Relaxed structures: P63/mmc La(0001) on R-3c Ga2O3(0001)

7 cells of La(0001) on 4 of Ga2O3(0001), with [5-4-10] along [1-210]; the film is strained by +0.5% and +0.5% in the plane and −0.4% along its normal. The learned potential PET-MAD placed the film on the substrate, for up to three pairs of terminations. DFT then relaxed up to 6 Å on each side of the interface, with the rest of the substrate held and the rest of the film rigid, and the same atoms of each slab alone.

The strained slab of P63/mmc La(0001) alone (La28), relaxed in r2SCAN+rVV10:
28
Lattice="9.971 0 0 -4.9855 8.6351 0 0 0 21.6" pbc="T T F"
La 2.128 0.404 6.466
La 8.538 1.637 6.466
La 4.977 2.871 6.466
La 1.416 4.105 6.466
La -2.145 5.338 6.466
La 4.265 6.572 6.466
La 0.704 7.805 6.466
La 4.172 0.918 9.29
La 0.611 2.152 9.29
La 7.021 3.385 9.29
La 3.46 4.619 9.29
La -0.101 5.853 9.29
La -3.662 7.086 9.29
La 2.748 8.32 9.29
La 2.099 0.415 12.34
La 8.509 1.649 12.34
La 4.948 2.882 12.34
La 1.387 4.116 12.34
La -2.174 5.349 12.34
La 4.236 6.583 12.34
La 0.675 7.816 12.34
La 9.931 0.003 15.097
La 6.37 1.236 15.097
La 2.809 2.47 15.097
La -0.752 3.704 15.097
La 5.658 4.937 15.097
La 2.097 6.171 15.097
La -1.464 7.404 15.097
